Relaxed structures: Fm-3m NaCl(100) on R-3 La4Ti3O12(10-14)

4 cells of NaCl(100) on 1 of La4Ti3O12(10-14), with [001] along [1-210]; the film is strained by +0.0% and −2.7% in the plane and +0.8% along its normal. The learned potential PET-MAD placed the film on the substrate, for up to three pairs of terminations. DFT then relaxed up to 6 Å on each side of the interface, with the rest of the substrate held and the rest of the film rigid, and the same atoms of each slab alone.

The interface (28 Cl, 20 La, 28 Na, 60 O and 15 Ti atoms), relaxed in r2SCAN+rVV10:
151
Lattice="5.5496 0 0 0 10.8004 0 0 0 53.76" pbc="T T F"
O 0.248 5.388 7.405
O 3.5 6.895 7.685
La 2.282 4.884 8.075
Ti 5.168 6.651 8.558
O 5.436 8.558 8.957
O 1.618 10.687 8.973
La 2.636 8.349 9.291
O 1.364 3.321 9.633
O 1.369 6.355 9.569
Ti 0.116 10.243 9.899
O 3.977 3.527 9.979
O 4.219 6.295 10.1
O 5.262 1.198 10.544
La 2.8 1.381 10.468
Ti 0.017 3.215 10.834
O 3.785 9.83 10.773
O 1.006 9.719 11.377
La 2.8 4.988 11.614
O 2.484 7.593 11.719
O 0.377 4.798 11.826
La 0.034 7.266 11.874
O 1.51 2.439 12.195
Ti 2.813 9.216 12.511
O 4.235 2.857 12.577
O 3.073 0.432 13.018
La 5.547 0.335 13.127
O 4.01 6.045 13.439
O 4.377 8.87 13.392
Ti 2.775 2.246 13.671
O 1.539 9.247 13.903
O 1.173 6.421 13.95
O 2.454 4.064 14.319
La 0 4.16 14.25
O 1.229 1.687 14.732
Ti 2.775 6.063 14.838
O 4.001 2.016 15.179
La 0 7.913 15.464
O 5.183 10.452 15.538
O 3.141 7.691 15.673
La 2.775 10.23 15.746
O 4.324 5.327 16.032
Ti 0 1.28 16.373
O 1.546 5.656 16.478
O 0.32 3.279 16.892
La 2.775 3.184 16.96
O 1.602 0.922 17.261
O 1.236 8.897 17.308
Ti 0 5.097 17.54
O 4.314 1.298 17.771
O 3.948 9.273 17.819
La 2.775 7.011 18.119
O 5.229 6.916 18.187
O 4.004 4.538 18.601
Ti 0 8.914 18.707
O 1.226 4.868 19.047
La 2.775 10.764 19.333
O 2.409 2.503 19.407
O 0.366 10.543 19.541
La 0 2.282 19.615
O 1.549 8.179 19.901
Ti 2.775 4.132 20.241
O 4.321 8.508 20.347
La 0 6.035 20.829
O 3.095 6.13 20.761
O 4.377 3.773 21.129
O 4.01 0.948 21.177
Ti 2.775 7.949 21.408
O 1.54 4.158 21.626
O 1.151 1.314 21.742
La 0.007 9.825 21.96
O 2.468 9.766 22.058
O 1.314 7.337 22.501
Ti 2.747 0.968 22.566
O 4.033 7.764 22.885
La 5.513 2.91 23.221
O 5.168 5.407 23.261
O 3.067 2.58 23.381
La 2.774 5.211 23.452
O 4.474 0.36 23.704
Ti 5.547 7.002 24.239
O 1.745 0.376 24.35
O 0.315 8.993 24.507
La 2.779 8.851 24.637
O 1.271 3.959 24.973
O 1.593 6.681 25.129
Ti 5.456 10.76 25.17
O 4.199 6.928 25.432
O 4.053 3.913 25.485
La 2.865 1.863 25.825
O 5.504 1.739 25.939
O 4.032 10.28 26.187
Ti 0.234 3.628 26.451
La 3.054 5.44 26.936
O 1.86 3.266 27.386
O 5.192 4.937 27.575
Cl 1.594 10.438 28.193
Na 4.41 10.378 28.45
Na 1.744 2.393 29.444
Cl 4.424 7.836 29.424
Cl 4.508 2.188 29.471
Na 1.624 8.052 29.631
Na 4.929 5.003 29.781
Cl 2.082 5.318 29.808
Cl 1.748 2.419 32.304
Na 4.518 2.364 32.29
Na 4.483 7.83 32.299
Cl 1.714 7.893 32.372
Cl 4.51 10.498 32.391
Na 1.853 5.144 32.485
Cl 4.626 5.105 32.464
Na 1.735 10.561 32.513
Na 1.762 2.427 35.203
Cl 4.537 2.427 35.203
Cl 1.762 5.127 35.203
Na 4.537 5.127 35.203
Na 1.762 7.827 35.203
Cl 4.537 7.827 35.203
Cl 1.762 10.527 35.203
Na 4.537 10.527 35.203
Cl 1.762 2.427 38
Na 4.537 2.427 38
Na 1.762 5.127 38
Cl 4.537 5.127 38
Cl 1.762 7.827 38
Na 4.537 7.827 38
Na 1.762 10.527 38
Cl 4.537 10.527 38
Na 1.762 2.427 40.798
Cl 4.537 2.427 40.798
Cl 1.762 5.127 40.798
Na 4.537 5.127 40.798
Na 1.762 7.827 40.798
Cl 4.537 7.827 40.798
Cl 1.762 10.527 40.798
Na 4.537 10.527 40.798
Cl 1.766 2.429 43.581
Na 4.55 2.433 43.612
Na 1.775 5.133 43.612
Cl 4.541 5.129 43.581
Cl 1.766 7.829 43.581
Na 4.55 7.833 43.612
Na 1.775 10.533 43.612
Cl 4.541 10.529 43.581
Na 1.768 2.429 46.335
Na 4.543 5.129 46.335
Na 1.768 7.829 46.335
Na 4.543 10.529 46.335
Cl 4.542 2.428 46.445
Cl 1.768 5.128 46.445
Cl 4.542 7.828 46.445
Cl 1.768 10.528 46.445

The strained slab of Fm-3m NaCl(100) alone (28 Cl and 28 Na atoms), relaxed in r2SCAN+rVV10:
56
Lattice="5.5496 0 0 0 10.8004 0 0 0 30.24" pbc="T T F"
Cl 4.471 2.401 6.679
Cl 1.697 5.1 6.68
Cl 4.472 7.801 6.679
Cl 1.699 10.501 6.682
Na 1.697 2.4 6.793
Na 4.471 5.101 6.793
Na 1.697 7.803 6.792
Na 4.476 10.503 6.793
Cl 1.692 2.399 9.536
Na 4.466 2.4 9.497
Na 1.693 5.1 9.497
Cl 4.467 5.099 9.538
Cl 1.694 7.799 9.535
Na 4.468 7.801 9.499
Na 1.698 10.502 9.5
Cl 4.47 10.5 9.537
Na 1.687 2.4 12.318
Cl 4.461 2.4 12.318
Cl 1.687 5.1 12.318
Na 4.461 5.1 12.318
Na 1.687 7.8 12.318
Cl 4.461 7.8 12.318
Cl 1.687 10.5 12.318
Na 4.461 10.5 12.318
Cl 1.687 2.4 15.116
Na 4.461 2.4 15.116
Na 1.687 5.1 15.116
Cl 4.461 5.1 15.116
Cl 1.687 7.8 15.116
Na 4.461 7.8 15.116
Na 1.687 10.5 15.116
Cl 4.461 10.5 15.116
Na 1.687 2.4 17.913
Cl 4.461 2.4 17.913
Cl 1.687 5.1 17.913
Na 4.461 5.1 17.913
Na 1.687 7.8 17.913
Cl 4.461 7.8 17.913
Cl 1.687 10.5 17.913
Na 4.461 10.5 17.913
Cl 1.691 2.402 20.697
Na 4.474 2.406 20.728
Na 1.699 5.106 20.728
Cl 4.465 5.102 20.697
Cl 1.691 7.802 20.697
Na 4.474 7.806 20.728
Na 1.699 10.507 20.728
Cl 4.465 10.502 20.697
Na 1.692 2.402 23.45
Na 4.467 5.103 23.45
Na 1.692 7.803 23.45
Na 4.467 10.503 23.45
Cl 4.467 2.401 23.561
Cl 1.692 5.101 23.561
Cl 4.467 7.801 23.561
Cl 1.692 10.502 23.561

The interface (28 Cl, 20 La, 28 Na, 60 O and 15 Ti atoms), relaxed in r2SCAN+rVV10:
151
Lattice="5.5496 0 0 0 10.8004 0 0 0 51.84" pbc="T T F"
O 5.124 5.248 6.613
La 5.199 3.057 7.108
O 4.414 0.734 7.641
Ti 5.392 6.598 7.799
O 5.278 8.518 7.759
O 1.58 10.659 7.934
La 2.609 8.466 8.465
O 1.194 3.181 8.639
Ti 5.471 10.429 8.639
O 1.391 6.423 8.669
O 4.096 3.354 9.056
O 4.173 6.457 9.105
La 2.748 1.23 9.491
O 0.038 1.12 9.94
O 3.855 9.797 9.873
Ti 0.077 3.112 10.215
O 1.105 9.56 10.322
La 2.774 5.04 10.448
O 0.352 4.849 10.847
O 2.547 7.534 10.833
La 0.008 7.34 11.035
O 1.744 2.701 11.222
Ti 2.744 9.196 11.563
O 4.412 2.777 11.725
O 2.99 0.451 12.023
La 5.545 0.202 12.16
O 4.01 6.045 12.531
O 4.377 8.87 12.484
Ti 2.775 2.246 12.763
O 1.173 6.421 13.042
O 1.539 9.247 12.995
La 0 4.16 13.343
O 2.454 4.064 13.411
O 1.229 1.687 13.824
Ti 2.775 6.063 13.93
O 4.001 2.016 14.271
La 0 7.913 14.556
O 5.183 10.452 14.63
O 3.141 7.691 14.765
La 2.775 10.23 14.838
O 4.324 5.327 15.124
Ti 0 1.28 15.465
O 1.546 5.656 15.57
O 0.32 3.279 15.984
La 2.775 3.184 16.052
O 1.602 0.922 16.353
O 1.236 8.897 16.4
Ti 0 5.097 16.632
O 4.314 1.298 16.863
O 3.948 9.273 16.911
La 2.775 7.011 17.211
O 5.229 6.916 17.279
O 4.004 4.538 17.693
Ti 0 8.914 17.799
O 1.226 4.868 18.14
La 2.775 10.764 18.425
O 2.409 2.503 18.499
O 0.366 10.543 18.634
La 0 2.282 18.707
O 1.549 8.179 18.993
Ti 2.775 4.132 19.334
O 4.321 8.508 19.439
La 0 6.035 19.921
O 3.095 6.13 19.853
O 4.377 3.773 20.221
O 4.01 0.948 20.269
Ti 2.775 7.949 20.5
O 1.184 1.329 20.795
O 1.559 4.177 20.762
La 5.525 9.916 21.108
O 2.471 9.775 21.216
O 1.25 7.339 21.561
Ti 2.779 1.003 21.688
O 4.01 7.697 21.916
La 0.043 2.869 22.253
O 3.111 2.644 22.524
O 5.168 5.305 22.454
La 2.784 5.175 23.044
Ti 5.506 7.043 23.027
O 4.213 0.352 23.073
O 1.51 0.59 23.345
O 0.22 9.037 23.416
La 2.773 8.977 23.704
O 1.417 6.853 24.214
O 1.262 3.663 24.329
O 4.179 6.999 24.395
Ti 0.059 10.621 24.593
La 2.897 1.719 24.839
O 3.984 3.879 24.867
O 5.441 1.622 25.478
O 4.195 9.82 25.527
Ti 0.018 3.748 25.662
O 1.356 9.812 25.658
La 0.073 7.624 26.015
O 0.284 5.327 26.475
Na 2.824 9.415 27.5
Na 0.029 0.633 27.601
Cl 2.776 1.224 27.906
Cl 2.936 6.6 28.12
Na 2.792 3.875 28.333
Cl 5.536 3.23 28.385
Cl 0.069 8.927 28.617
Na 0.119 5.913 28.687
Na 2.822 0.935 31.072
Cl 2.814 3.7 31.081
Cl 0.048 0.909 31.212
Na 2.855 6.437 31.177
Cl 2.832 9.07 31.226
Na 0.039 3.529 31.266
Cl 0.074 6.256 31.27
Na 0.057 9.037 31.288
Na 0.056 0.928 34.013
Cl 2.831 0.928 34.013
Cl 0.056 3.628 34.013
Na 2.831 3.628 34.013
Na 0.056 6.328 34.013
Cl 2.831 6.328 34.013
Cl 0.056 9.028 34.013
Na 2.831 9.028 34.013
Cl 0.056 0.928 36.811
Na 2.831 0.928 36.811
Na 0.056 3.628 36.811
Cl 2.831 3.628 36.811
Cl 0.056 6.328 36.811
Na 2.831 6.328 36.811
Na 0.056 9.028 36.811
Cl 2.831 9.028 36.811
Na 0.056 0.928 39.608
Cl 2.831 0.928 39.608
Cl 0.056 3.628 39.608
Na 2.831 3.628 39.608
Na 0.056 6.328 39.608
Cl 2.831 6.328 39.608
Cl 0.056 9.028 39.608
Na 2.831 9.028 39.608
Cl 0.06 0.93 42.392
Na 2.843 0.934 42.423
Na 0.068 3.635 42.423
Cl 2.835 3.631 42.392
Cl 0.06 6.331 42.392
Na 2.843 6.335 42.423
Na 0.068 9.035 42.423
Cl 2.835 9.031 42.392
Na 0.061 0.931 45.145
Na 2.836 3.631 45.145
Na 0.061 6.331 45.145
Na 2.836 9.031 45.145
Cl 2.836 0.929 45.255
Cl 0.061 3.63 45.255
Cl 2.836 6.33 45.255
Cl 0.061 9.03 45.255
